Relaxed crystal structures

Sn4Te3S (R3m), relaxed in r2SCAN+rVV10:
{"group": "R3m", "cell": {"a": 8.787, "c": 11.262}, "sites": [["Sn", "3a", 0, 0, 0.478], ["Sn", "9b", 0.8477, 0.1523, 0.1349], ["Te", "9b", 0.1664, 0.8336, 0.3156], ["S", "3a", 0, 0, 0.0167]]}

Sn3Se4S (C2/m), relaxed in r2SCAN+rVV10:
{"group": "C2/m", "cell": {"a": 20.044, "b": 3.862, "c": 14.071, "beta": 111.82}, "sites": [["Sn", "2a", 0, 0, 0], ["Sn", "4i", 0.5131, 0, 0.2759], ["Sn", "2c", 0, 0, 0.5], ["Sn", "4i", 0.6731, 0, 0.0056], ["Se", "4i", 0.0842, 0, 0.8796], ["Se", "4i", 0.5914, 0, 0.1243], ["Se", "4i", 0.0941, 0, 0.3998], ["Se", "4i", 0.5818, 0, 0.6263], ["S", "4i", 0.253, 0, 0.1115]]}

Sn3Se4S (C2/m), no spin, relaxed in r2SCAN+rVV10:
{"group": "C2/m", "cell": {"a": 21.317, "b": 3.868, "c": 13.337, "beta": 109.52}, "sites": [["Sn", "2a", 0, 0, 0], ["Sn", "4i", 0.5018, 0, 0.2616], ["Sn", "2c", 0, 0, 0.5], ["Sn", "4i", 0.6777, 0, 0.0103], ["Se", "4i", 0.0788, 0, 0.8694], ["Se", "4i", 0.5793, 0, 0.1321], ["S", "4i", 0.0715, 0, 0.3747], ["Se", "4i", 0.5799, 0, 0.6209], ["Se", "4i", 0.254, 0, 0.1336]]}

Sn3Se4S (C2/m), relaxed in r2SCAN+rVV10:
{"group": "C2/m", "cell": {"a": 21.408, "b": 3.868, "c": 13.324, "beta": 109.5}, "sites": [["Sn", "2a", 0, 0, 0], ["Sn", "4i", 0.5016, 0, 0.2613], ["Sn", "2c", 0, 0, 0.5], ["Sn", "4i", 0.6782, 0, 0.011], ["Se", "4i", 0.0785, 0, 0.8696], ["Se", "4i", 0.5788, 0, 0.1321], ["S", "4i", 0.0711, 0, 0.3746], ["Se", "4i", 0.5796, 0, 0.621], ["Se", "4i", 0.2545, 0, 0.1339]]}

Ge3Se4S (C2/m), relaxed in r2SCAN+rVV10:
{"group": "C2/m", "cell": {"a": 19.71, "b": 3.625, "c": 12.592, "beta": 108.71}, "sites": [["Ge", "2a", 0, 0, 0], ["Ge", "4i", 0.4992, 0, 0.265], ["Ge", "2c", 0, 0, 0.5], ["Ge", "4i", 0.6752, 0, 0.0018], ["Se", "4i", 0.083, 0, 0.8716], ["Se", "4i", 0.5795, 0, 0.1285], ["S", "4i", 0.0702, 0, 0.3696], ["Se", "4i", 0.583, 0, 0.6161], ["Se", "4i", 0.2463, 0, 0.1277]]}
